Relaxed structures from a DFT study of a free-standing (100) film of 7 cation layers cut from antipolar orthorhombic (Pbca) ZrO2; indexed on a 10.1 × 5.3 × 5.1 Å cell, bare

They can include metastable forms, forms that only their symmetry keeps from distorting, and reference structures, such as a clean host or a free molecule. Many lattices were held, and may come from another functional. Learned potentials proposed many of the starting structures, and made any amorphous part.

A film (28 O and 14 Zr atoms), relaxed in r2SCAN+rVV10:
42
Lattice="5.0853 0 0 0 5.2627 0 0 0 31.2" pbc="T T F"
O 2.366 1.107 7.011
O 4.921 3.839 7.182
Zr 1.179 2.394 7.945
Zr 3.658 5.094 8.068
O 4.758 1.396 8.831
O 2.287 3.794 8.975
O 2.244 1.209 9.559
O 4.716 4.105 9.836
Zr 3.617 2.438 10.503
Zr 1.211 5.056 10.752
O 0.011 1.471 11.623
O 2.515 3.711 11.706
O 2.514 1.064 12
O 0.138 4.129 12.394
Zr 3.945 0.246 13.21
Zr 1.332 2.556 13.15
O 3.21 2.152 14.113
O 0.594 0.889 14.187
O 0.654 3.446 14.941
O 3.12 4.707 14.854
Zr 3.848 2.927 15.864
Zr 1.285 5.203 15.896
O 5.081 1.394 16.833
O 2.546 1.497 16.809
O 2.568 4.02 17.254
O 0.015 4.149 17.284
Zr 3.803 0.327 18.216
Zr 1.266 2.578 18.201
O 1.886 0.787 19.148
O 4.432 2.124 19.155
O 1.913 3.434 19.964
O 4.453 4.742 19.979
Zr 3.824 2.998 20.922
Zr 1.282 5.172 20.923
O 2.524 1.441 21.761
O 5.068 1.469 21.764
O 0.041 3.98 22.368
O 2.582 4.192 22.367
Zr 3.893 0.481 23.196
Zr 1.349 2.429 23.197
O 0.467 0.959 24.189
O 3.01 1.95 24.188

A film (28 O and 14 Zr atoms), relaxed in r2SCAN+rVV10:
42
Lattice="5.0853 0 0 0 5.2627 0 0 0 31.2" pbc="T T F"
O 2.347 1.105 6.993
O 4.903 3.837 7.164
Zr 1.161 2.391 7.93
Zr 3.64 5.092 8.049
O 4.739 1.393 8.812
O 2.269 3.795 8.959
O 2.225 1.209 9.542
O 4.698 4.101 9.818
Zr 3.601 2.435 10.486
Zr 1.196 5.05 10.733
O 5.079 1.464 11.606
O 2.501 3.707 11.691
O 2.497 1.059 11.982
O 0.122 4.12 12.375
Zr 1.315 2.548 13.134
Zr 3.927 0.236 13.19
O 3.192 2.14 14.098
O 0.577 0.878 14.169
O 3.103 4.694 14.834
O 0.636 3.435 14.923
Zr 3.831 2.912 15.849
Zr 1.269 5.19 15.877
O 5.064 1.379 16.817
O 2.529 1.483 16.795
O 2.553 4.006 17.236
O 0 4.134 17.267
Zr 3.789 0.312 18.202
Zr 1.251 2.562 18.185
O 1.873 0.769 19.137
O 4.42 2.105 19.144
O 1.91 3.411 19.945
O 4.448 4.727 19.96
Zr 3.82 2.98 20.913
Zr 1.277 5.149 20.912
O 2.602 1.417 21.749
O 0.061 1.45 21.751
O 2.51 4.058 22.364
O 5.055 4.07 22.367
Zr 3.776 0.451 23.19
Zr 1.233 2.414 23.193
O 2.166 0.98 24.206
O 4.708 1.884 24.207

A film (28 O and 14 Zr atoms), relaxed in r2SCAN+rVV10:
42
Lattice="5.0853 0 0 0 5.2627 0 0 0 31" pbc="T T F"
O 2.121 3.271 6.985
O 4.748 0.414 7.211
Zr 0.959 1.995 7.91
Zr 3.421 4.513 8.05
O 4.34 2.654 8.71
O 1.985 0.565 8.867
O 1.877 3.273 9.675
O 4.323 4.765 9.943
Zr 3.744 2.794 10.712
Zr 1.211 4.998 10.676
O 2.513 1.213 11.61
O 0.001 1.39 11.59
O 2.514 3.947 12.069
O 5.07 3.857 12.113
Zr 3.812 0.153 12.979
Zr 1.267 2.408 13.019
O 0.635 0.618 13.943
O 3.195 1.942 13.945
O 3.181 4.577 14.743
O 0.649 3.249 14.784
Zr 3.811 2.791 15.707
Zr 1.269 5.052 15.711
O 5.054 1.232 16.64
O 2.513 1.347 16.637
O 2.533 3.862 17.097
O 5.073 3.987 17.105
Zr 3.774 0.168 18.033
Zr 1.231 2.416 18.029
O 1.853 0.625 18.973
O 4.397 1.963 18.973
O 1.876 3.272 19.794
O 4.418 4.581 19.799
Zr 3.789 2.839 20.747
Zr 1.246 5.012 20.747
O 2.487 1.282 21.588
O 5.031 1.309 21.588
O 0.004 3.821 22.193
O 2.547 4.033 22.192
Zr 3.856 0.323 23.022
Zr 1.313 2.27 23.023
O 0.431 0.8 24.015
O 2.974 1.792 24.015

A film (28 O and 14 Zr atoms), relaxed in r2SCAN+rVV10:
42
Lattice="5.0853 0 0 0 5.2627 0 0 0 31.1" pbc="T T F"
O 2.122 3.267 7.022
O 4.749 0.41 7.248
Zr 0.961 1.992 7.949
Zr 3.422 4.509 8.086
O 4.34 2.65 8.746
O 1.986 0.56 8.904
O 1.876 3.267 9.712
O 4.323 4.76 9.98
Zr 3.744 2.789 10.749
Zr 1.21 4.993 10.712
O 2.514 1.208 11.646
O 0.001 1.385 11.625
O 2.514 3.942 12.104
O 5.07 3.851 12.149
Zr 3.812 0.148 13.014
Zr 1.268 2.403 13.055
O 0.636 0.613 13.977
O 3.196 1.937 13.98
O 0.65 3.243 14.819
O 3.181 4.571 14.778
Zr 3.811 2.786 15.742
Zr 1.269 5.046 15.745
O 5.054 1.226 16.674
O 2.512 1.343 16.672
O 2.534 3.857 17.131
O 5.074 3.981 17.139
Zr 3.776 0.164 18.066
Zr 1.233 2.411 18.064
O 1.855 0.621 19.011
O 4.398 1.958 19.01
O 1.886 3.263 19.823
O 4.428 4.582 19.828
Zr 3.798 2.839 20.783
Zr 1.255 5.007 20.785
O 0.038 1.308 21.622
O 2.58 1.277 21.622
O 2.488 3.919 22.236
O 5.031 3.929 22.237
Zr 3.753 0.313 23.064
Zr 1.21 2.276 23.063
O 2.143 0.842 24.078
O 4.685 1.746 24.078
